Relaxed point defects in CaHf4N6 (C2/m)

Each is one defect in a periodic cell, named by the atoms that it adds and removes. Nearby atoms may have rearranged, and its site needn't be the most stable one. Unless it was free, the lattice is the bulk crystal's, which may come from another functional.

One N vacancy (Ca6Hf24N35), relaxed in r2SCAN:
65
Lattice="6.998 -4.8697 5.2273 -8.833 -4.8697 0.0417 -13.9959 -9.7394 -10.4546" pbc="T T T"
Hf -17.168 -12.993 -9.466
Hf -20.385 -12.93 -8.697
N -16.985 -16.235 -7.399
N -16.981 -12.985 -7.401
Hf -9.359 -12.977 -6.946
Hf -9.355 -9.74 -6.949
Hf -9.342 -6.493 -6.941
N -11.024 -14.617 -6.497
N -11.002 -11.368 -6.501
N -11.001 -8.112 -6.499
Hf -12.634 -12.977 -6.159
Hf -12.573 -9.741 -6.034
N -13.907 -17.868 -5.489
N -13.901 -14.604 -5.519
N -13.881 -11.336 -5.524
Ca -15.826 -12.991 -5.191
Ca -6.998 -11.37 -5.198
Ca -15.818 -9.736 -5.194
N -8.911 -12.997 -4.887
N -8.917 -9.74 -4.884
N -8.918 -6.484 -4.88
Hf -10.163 -14.613 -4.25
Hf -10.172 -11.368 -4.248
Hf -10.169 -8.111 -4.248
N -11.827 -16.266 -3.897
N -11.826 -12.996 -3.909
N -11.81 -9.741 -3.944
Hf -13.467 -14.603 -3.461
Hf -13.482 -11.371 -3.442
N -5.82 -11.389 -3.007
N -5.847 -8.12 -3.006
N -5.835 -4.87 -2.989
N -9.991 -14.61 -2.183
N -9.996 -11.364 -2.185
N -9.999 -8.112 -2.184
Hf -2.361 -8.116 -1.725
Hf -2.352 -4.868 -1.721
N -4.018 -9.731 -1.269
N -4.01 -6.49 -1.285
N -4.011 -3.247 -1.287
Hf -5.634 -11.374 -0.932
Hf -5.653 -8.129 -0.944
Hf -5.618 -4.869 -0.917
N -6.882 -13.013 -0.299
N -6.904 -9.744 -0.297
N -6.907 -6.48 -0.265
Ca -8.835 -11.36 0.024
Ca -0.006 -3.236 0.016
N -1.924 -8.117 0.335
N -1.903 -4.869 0.33
N -1.917 -1.619 0.329
Hf -3.183 -9.735 0.971
Hf -3.17 -6.484 0.988
N -4.835 -11.353 1.316
N -4.836 -8.081 1.327
N -4.796 -4.867 1.315
Hf -6.489 -12.978 1.782
Hf -6.48 -9.745 1.762
Hf -6.397 -6.548 1.754
N 1.144 -6.489 2.22
N 1.172 -3.217 2.219
N -3.013 -9.738 3.035
Hf 4.62 -6.499 3.497
Hf 1.342 -6.478 4.282
Ca -1.82 -9.741 5.103
